Relaxed structures from a DFT study of Al at the Σ3 (112)[1-10] symmetric tilt grain boundary in fcc Cu

They can include metastable forms and reference structures, such as a clean host or a free molecule. Learned potentials proposed many of the starting structures, and made any amorphous part.

A slab (AlCu231), relaxed in r2SCAN with the first 20 atoms held:
232
Lattice="5.0567 6.1932 0 -5.0567 6.1932 0 0 0 54.39" pbc="T T F"
Cu -2.526 3.67 26.237
Cu 0.003 3.67 26.237
Cu 2.531 3.67 26.237
Cu 0.003 9.863 26.237
Cu -3.79 5.796 26.675
Cu -1.262 5.796 26.675
Cu 1.267 5.796 26.675
Cu 3.795 5.796 26.675
Cu -1.262 1.969 27.656
Cu 1.267 1.969 27.656
Cu -1.262 8.162 27.656
Cu 1.267 8.162 27.656
Cu 0.003 0.103 28.703
Cu -1.262 4.193 28.675
Cu 1.267 4.193 28.675
Cu -2.526 6.297 28.703
Cu 0.003 6.297 28.703
Cu 2.531 6.297 28.703
Cu -1.262 10.386 28.675
Cu 1.267 10.386 28.675
Cu -1.276 3.764 6.47
Cu 1.252 3.764 6.47
Cu -1.276 9.957 6.47
Cu 1.252 9.957 6.47
Cu -2.54 5.791 7.099
Cu -0.012 5.791 7.099
Cu 2.516 5.791 7.099
Cu -0.012 11.984 7.099
Cu -1.277 1.641 7.754
Cu 1.252 1.641 7.754
Cu -1.277 7.834 7.754
Cu 1.251 7.834 7.754
Cu -2.541 3.693 8.554
Cu -0.013 3.693 8.554
Cu 2.516 3.693 8.554
Cu -0.013 9.886 8.554
Cu -3.805 5.793 9.266
Cu -1.277 5.793 9.266
Cu 1.252 5.793 9.266
Cu 3.78 5.793 9.266
Cu -0.012 1.657 9.985
Cu -2.54 7.85 9.985
Cu -0.012 7.85 9.985
Cu 2.517 7.85 9.985
Cu -1.275 3.726 10.724
Cu 1.254 3.726 10.724
Cu -1.275 9.919 10.724
Cu 1.254 9.919 10.724
Cu -2.538 5.79 11.453
Cu -0.009 5.79 11.453
Cu 2.519 5.79 11.453
Cu -0.009 11.983 11.453
Cu -1.273 1.66 12.178
Cu 1.255 1.66 12.178
Cu -1.273 7.853 12.178
Cu 1.255 7.853 12.178
Cu -2.537 3.724 12.912
Cu -0.009 3.724 12.912
Cu 2.52 3.724 12.912
Cu -0.009 9.917 12.912
Cu -3.801 5.789 13.644
Cu -1.272 5.789 13.644
Cu 1.256 5.789 13.644
Cu 3.785 5.789 13.645
Cu -0.007 1.659 14.371
Cu -2.535 7.852 14.371
Cu -0.007 7.852 14.371
Cu 2.521 7.852 14.371
Cu -1.27 3.722 15.102
Cu 1.258 3.722 15.102
Cu -1.27 9.915 15.102
Cu 1.258 9.915 15.102
Cu -2.534 5.785 15.833
Cu -0.005 5.785 15.833
Cu 2.523 5.785 15.833
Cu -0.005 11.978 15.833
Cu -1.269 1.656 16.56
Cu 1.259 1.656 16.56
Cu -1.269 7.849 16.56
Cu 1.259 7.849 16.56
Cu -2.533 3.719 17.296
Cu -0.005 3.719 17.296
Cu 2.524 3.719 17.296
Cu -0.004 9.912 17.296
Cu -3.796 5.781 18.023
Cu -1.267 5.781 18.023
Cu 1.261 5.781 18.023
Cu 3.789 5.781 18.023
Cu -0.002 1.654 18.746
Cu -2.53 7.847 18.745
Cu -0.002 7.847 18.745
Cu 2.526 7.847 18.746
Cu -1.266 3.717 19.495
Cu 1.263 3.717 19.495
Cu -1.266 9.91 19.495
Cu 1.263 9.91 19.495
Cu -2.529 5.778 20.21
Cu -0.001 5.779 20.21
Cu 2.527 5.778 20.21
Cu -0.001 11.972 20.21
Cu -1.265 1.652 20.929
Cu 1.264 1.652 20.928
Cu -1.265 7.845 20.928
Cu 1.264 7.845 20.928
Cu -2.528 3.713 21.702
Cu 0 3.713 21.702
Cu 2.529 3.713 21.701
Cu 0 9.906 21.701
Cu -3.792 5.771 22.392
Cu -1.263 5.771 22.392
Cu 1.265 5.771 22.392
Cu 3.794 5.771 22.391
Cu 0.002 1.649 23.104
Cu -2.526 7.843 23.104
Cu 0.002 7.843 23.104
Cu 2.53 7.842 23.104
Cu -1.262 3.709 23.931
Cu 1.266 3.709 23.931
Cu -1.262 9.902 23.931
Cu 1.266 9.902 23.931
Cu -2.526 5.761 24.556
Cu 0.003 5.761 24.556
Cu 2.531 5.761 24.555
Cu 0.003 11.954 24.555
Cu -1.26 1.647 25.266
Cu 1.268 1.647 25.266
Cu -1.26 7.84 25.266
Cu 1.268 7.84 25.266
Cu 0.004 2.362 29.819
Cu -2.524 8.555 29.82
Cu 0.004 8.555 29.82
Cu 2.532 8.555 29.82
Cu -3.789 6.601 30.742
Cu -1.26 6.601 30.741
Cu 1.268 6.601 30.741
Cu 3.796 6.6 30.741
Cu -2.524 4.517 31.048
Cu 0.005 4.517 31.048
Cu 2.533 4.517 31.046
Cu 0.004 10.71 31.046
Cu -1.26 2.544 32.006
Cu 1.268 2.544 32.007
Cu -1.26 8.737 32.008
Cu 1.268 8.737 32.007
Cu 0.003 0.485 32.819
Cu -2.525 6.678 32.819
Cu 0.003 6.678 32.819
Cu 2.532 6.678 32.819
Cu -1.262 4.615 33.365
Cu 1.267 4.615 33.364
Cu -1.262 10.808 33.364
Cu 1.266 10.808 33.364
Cu 0.001 2.575 34.195
Cu -2.527 8.769 34.196
Cu 0.002 8.769 34.196
Cu 2.531 8.769 34.195
Cu -3.791 6.697 34.951
Cu -1.263 6.696 34.952
Cu 1.265 6.697 34.951
Cu 3.793 6.697 34.952
Cu -2.53 4.635 35.607
Cu 0 4.635 35.607
Cu 2.528 4.635 35.607
Cu -0.001 10.828 35.607
Cu -1.265 2.579 36.382
Cu 1.262 2.579 36.381
Cu -1.265 8.772 36.381
Cu 1.264 8.772 36.381
Cu -0.002 0.51 37.118
Cu -2.531 6.704 37.12
Cu -0.002 6.704 37.12
Cu 2.525 6.704 37.118
Cu -1.268 4.643 37.819
Cu 1.261 4.643 37.82
Cu 3.789 4.642 37.819
Cu 1.259 10.836 37.82
Cu -0.004 2.581 38.57
Cu -2.532 8.775 38.566
Cu -0.004 8.775 38.566
Cu 2.525 8.774 38.57
Cu -3.797 6.709 39.302
Cu -1.268 6.709 39.302
Cu 1.26 6.709 39.302
Cu 3.788 6.708 39.296
Cu -2.535 4.646 40.018
Cu -0.004 4.646 40.018
Cu 2.524 4.645 40.021
Cu -0.006 10.838 40.021
Cu -1.27 2.585 40.756
Cu 1.259 2.586 40.755
Cu -1.27 8.779 40.754
Cu 1.256 8.778 40.755
Cu -0.011 0.519 41.479
Cu -2.537 6.713 41.486
Cu -0.007 6.713 41.486
Cu 2.524 6.713 41.48
Cu -1.272 4.65 42.211
Cu 3.785 4.649 42.221
Cu 1.259 4.651 42.215
Cu 1.254 10.844 42.215
Cu -0.007 2.586 42.943
Cu -2.535 8.78 42.949
Cu -0.009 8.78 42.949
Cu 2.519 8.779 42.943
Cu -3.811 6.716 43.665
Cu -1.273 6.712 43.667
Cu 1.264 6.716 43.665
Cu 3.783 6.715 43.672
Cu -2.539 4.642 44.402
Cu -0.007 4.642 44.402
Cu 2.519 4.646 44.417
Cu -0.009 10.839 44.417
Cu -1.275 2.592 45.126
Cu 1.251 2.591 45.137
Cu -1.275 8.782 45.143
Cu 1.256 8.784 45.137
Cu -0.013 0.494 45.844
Cu -2.543 6.687 45.823
Cu -0.009 6.687 45.823
Cu 2.517 6.688 45.844
Cu -1.277 4.639 46.642
Cu 1.246 4.639 46.645
Cu 1.256 10.832 46.642
Cu 3.78 4.642 46.652
Cu -0.017 2.591 47.299
Cu -2.544 8.796 47.312
Cu -0.01 8.796 47.311
Cu 2.521 8.784 47.298
Cu -3.8 6.762 47.934
Cu 1.247 6.764 47.935
Cu 3.78 6.758 47.93
Al -1.277 6.755 48.014
